Relaxed point defects in PbBeCdZn4In8Se20 (I-4)

Each is one defect in a periodic cell, named by the atoms that it adds and removes. Nearby atoms may have rearranged, and its site needn't be the most stable one. Unless it was free, the lattice is the bulk crystal's, which may come from another functional.

One interstitial Ag atom (AgBe2Cd2In16Pb2Se40Zn8, net moment 1 μB), relaxed in r2SCAN+rVV10 with the lattice free:
71
Lattice="0.0016 0.0058 11.6066 -0.0035 12.7597 0.0063 -12.7703 12.7574 -11.6021" pbc="T T T"
Pb -12.727 25.406 -11.546
Se -12.206 17.344 -10.035
In -11.426 15.277 -8.653
Se -10.933 19.695 -7.392
Se -8.418 11.943 -7.327
Se -9.346 16.101 -7.329
Se -12.091 23.851 -7.262
In -8.868 13.996 -5.871
Zn -10.179 17.89 -5.9
Zn -7.639 10.264 -5.781
In -11.497 21.729 -5.834
Se -11.017 13.234 -4.529
Se -12.069 17.348 -4.486
Se -5.824 10.958 -4.257
Se -6.89 14.528 -4.253
Se -9.386 22.074 -4.326
Se -8.476 18.655 -4.242
Ag -11.492 15.295 -3.043
In -10.183 11.325 -2.909
In -7.562 16.612 -2.861
In -5.078 8.915 -2.836
Se -12.281 23.253 -1.643
Se -2.109 5.649 -1.488
Se -2.994 9.738 -1.539
Se -8.156 12.205 -1.549
Se -4.635 13.276 -1.535
Se -10.615 19.876 -1.5
Se -7.075 8.009 -1.438
Se -9.544 15.804 -1.377
Se -5.612 17.499 -1.401
Be -6.361 6.383 -0.013
In -2.592 7.68 0.011
In -7.627 10.148 -0.015
Zn -3.893 11.452 -0.008
In -5.073 15.338 0.007
Zn -11.452 21.602 -0.003
Zn -1.327 3.998 0.086
Zn -8.782 13.949 0.096
In -10.158 17.911 0.062
Se -4.741 7.109 1.408
Se -7.992 18.446 1.432
Se -0.526 8.166 1.53
Se -9.72 9.761 1.495
Se -5.612 10.619 1.488
Se -7.072 14.859 1.537
Se -2.206 12.255 1.605
Se -3.027 15.78 1.571
Se -10.518 13.229 1.662
In -3.869 5.116 2.819
In -8.883 20.459 2.818
In -1.333 10.205 2.937
Cd -6.308 12.732 2.891
Se -1.812 5.85 4.221
Se -6.815 8.507 4.237
Se -3.398 9.397 4.281
Se -4.25 13.536 4.328
Se -5.91 17.017 4.261
Se -0.668 1.642 4.366
In -1.319 3.773 5.723
Be -0.042 12.714 5.746
Pb -6.351 6.391 5.792
Zn -2.476 7.669 5.761
In -3.774 11.485 5.799
Zn -5.069 15.239 5.824
Se -0.782 8.528 7.249
Se -1.636 12.06 7.223
Se -3.342 3.396 7.317
Se -4.239 6.854 7.355
In -2.612 14.028 8.617
Cd -0.034 6.535 8.792
Se -0.715 2.13 10.182
